Relaxed structures from a DFT study of atomic O adsorbed on Ir(111)

They can include metastable forms and reference structures, such as a clean host or a free molecule. Learned potentials proposed many of the starting structures, and made any amorphous part.

A slab (Ir96O), relaxed in rev-vdW-DF2 with the first 64 atoms held:
97
Lattice="10.9144 0 0 -5.4572 9.4522 0 0 0 25" pbc="T T F"
Ir 1.364 0.788 6
Ir 4.093 0.788 6
Ir 6.822 0.788 6
Ir 9.55 0.788 6
Ir 0 3.151 6
Ir 2.729 3.151 6
Ir 5.457 3.151 6
Ir 8.186 3.151 6
Ir -1.364 5.514 6
Ir 1.364 5.514 6
Ir 4.093 5.514 6
Ir 6.822 5.514 6
Ir -2.729 7.877 6
Ir 0 7.877 6
Ir 2.729 7.877 6
Ir 5.457 7.877 6
Ir 0 0 8.228
Ir 2.729 0 8.228
Ir 5.457 0 8.228
Ir 8.186 0 8.228
Ir -1.364 2.363 8.228
Ir 1.364 2.363 8.228
Ir 4.093 2.363 8.228
Ir 6.822 2.363 8.228
Ir -2.729 4.726 8.228
Ir 0 4.726 8.228
Ir 2.729 4.726 8.228
Ir 5.457 4.726 8.228
Ir -4.093 7.089 8.228
Ir -1.364 7.089 8.228
Ir 1.364 7.089 8.228
Ir 4.093 7.089 8.228
Ir 0 1.575 10.456
Ir 2.729 1.575 10.456
Ir 5.457 1.575 10.456
Ir 8.186 1.575 10.456
Ir -1.364 3.938 10.456
Ir 1.364 3.938 10.456
Ir 4.093 3.938 10.456
Ir 6.822 3.938 10.456
Ir -2.729 6.301 10.456
Ir 0 6.301 10.456
Ir 2.729 6.301 10.456
Ir 5.457 6.301 10.456
Ir -4.093 8.665 10.456
Ir -1.364 8.665 10.456
Ir 1.364 8.665 10.456
Ir 4.093 8.665 10.456
Ir 1.364 0.788 12.684
Ir 4.093 0.788 12.684
Ir 6.822 0.788 12.684
Ir 9.55 0.788 12.684
Ir 0 3.151 12.684
Ir 2.729 3.151 12.684
Ir 5.457 3.151 12.684
Ir 8.186 3.151 12.684
Ir -1.364 5.514 12.684
Ir 1.364 5.514 12.684
Ir 4.093 5.514 12.684
Ir 6.822 5.514 12.684
Ir -2.729 7.877 12.684
Ir 0 7.877 12.684
Ir 2.729 7.877 12.684
Ir 5.457 7.877 12.684
Ir 8.191 0.017 14.92
Ir -1.362 2.362 14.895
Ir 1.368 2.363 14.9
Ir 4.098 2.363 14.899
Ir 6.829 2.364 14.896
Ir -2.725 4.719 14.896
Ir -0.012 4.713 14.92
Ir 2.732 4.726 14.898
Ir 5.473 4.717 14.916
Ir -4.09 7.085 14.899
Ir -1.36 7.084 14.902
Ir 1.369 7.086 14.895
Ir 4.094 7.087 14.898
Ir -5.455 9.45 14.9
Ir -2.726 9.45 14.893
Ir 0.007 9.451 14.902
Ir 0.056 1.543 17.083
Ir 5.426 1.549 17.08
Ir 2.743 1.571 17.083
Ir 1.375 3.933 17.078
Ir 4.106 3.932 17.08
Ir -2.721 6.341 17.08
Ir 0.011 6.289 17.079
Ir 2.737 6.297 17.078
Ir 5.469 6.293 17.08
Ir -4.082 8.655 17.083
Ir -1.346 8.654 17.085
Ir 1.38 8.661 17.079
Ir 4.102 8.658 17.078
Ir 8.202 1.534 17.155
Ir -1.32 3.945 17.155
Ir 6.798 3.952 17.164
O 8.196 3.145 18.42

A slab (Ir96O), relaxed in rev-vdW-DF2 with the first 64 atoms held:
97
Lattice="10.9144 0 0 -5.4572 9.4522 0 0 0 25" pbc="T T F"
Ir 1.364 0.788 6
Ir 4.093 0.788 6
Ir 6.822 0.788 6
Ir 9.55 0.788 6
Ir 0 3.151 6
Ir 2.729 3.151 6
Ir 5.457 3.151 6
Ir 8.186 3.151 6
Ir -1.364 5.514 6
Ir 1.364 5.514 6
Ir 4.093 5.514 6
Ir 6.822 5.514 6
Ir -2.729 7.877 6
Ir 0 7.877 6
Ir 2.729 7.877 6
Ir 5.457 7.877 6
Ir 0 0 8.228
Ir 2.729 0 8.228
Ir 5.457 0 8.228
Ir 8.186 0 8.228
Ir -1.364 2.363 8.228
Ir 1.364 2.363 8.228
Ir 4.093 2.363 8.228
Ir 6.822 2.363 8.228
Ir -2.729 4.726 8.228
Ir 0 4.726 8.228
Ir 2.729 4.726 8.228
Ir 5.457 4.726 8.228
Ir -4.093 7.089 8.228
Ir -1.364 7.089 8.228
Ir 1.364 7.089 8.228
Ir 4.093 7.089 8.228
Ir 0 1.575 10.456
Ir 2.729 1.575 10.456
Ir 5.457 1.575 10.456
Ir 8.186 1.575 10.456
Ir -1.364 3.938 10.456
Ir 1.364 3.938 10.456
Ir 4.093 3.938 10.456
Ir 6.822 3.938 10.456
Ir -2.729 6.301 10.456
Ir 0 6.301 10.456
Ir 2.729 6.301 10.456
Ir 5.457 6.301 10.456
Ir -4.093 8.665 10.456
Ir -1.364 8.665 10.456
Ir 1.364 8.665 10.456
Ir 4.093 8.665 10.456
Ir 1.364 0.788 12.684
Ir 4.093 0.788 12.684
Ir 6.822 0.788 12.684
Ir 9.55 0.788 12.684
Ir 0 3.151 12.684
Ir 2.729 3.151 12.684
Ir 5.457 3.151 12.684
Ir 8.186 3.151 12.684
Ir -1.364 5.514 12.684
Ir 1.364 5.514 12.684
Ir 4.093 5.514 12.684
Ir 6.822 5.514 12.684
Ir -2.729 7.877 12.684
Ir 0 7.877 12.684
Ir 2.729 7.877 12.684
Ir 5.457 7.877 12.684
Ir -1.363 2.362 14.899
Ir 1.369 2.365 14.89
Ir 4.098 2.362 14.905
Ir 6.828 2.359 14.895
Ir -2.721 4.723 14.895
Ir 0.012 4.734 14.917
Ir 2.734 4.734 14.909
Ir 5.466 4.721 14.893
Ir -4.09 7.086 14.905
Ir -1.35 7.085 14.91
Ir 1.366 7.088 14.867
Ir 4.089 7.08 14.909
Ir -2.721 9.448 14.892
Ir 0.01 9.442 14.91
Ir 2.728 9.438 14.917
Ir 5.458 9.448 14.89
Ir 0.012 1.569 17.079
Ir 2.738 1.568 17.081
Ir 5.476 1.572 17.08
Ir 8.196 1.571 17.081
Ir -1.355 3.932 17.081
Ir 1.382 3.889 17.076
Ir 4.113 3.929 17.085
Ir 6.837 3.929 17.081
Ir -2.716 6.287 17.08
Ir 5.475 6.289 17.085
Ir -4.081 8.66 17.081
Ir -1.39 8.68 17.077
Ir 4.145 8.674 17.076
Ir -0.028 6.275 17.155
Ir 2.793 6.265 17.159
Ir 1.373 8.703 17.155
O 1.389 7.075 18.389
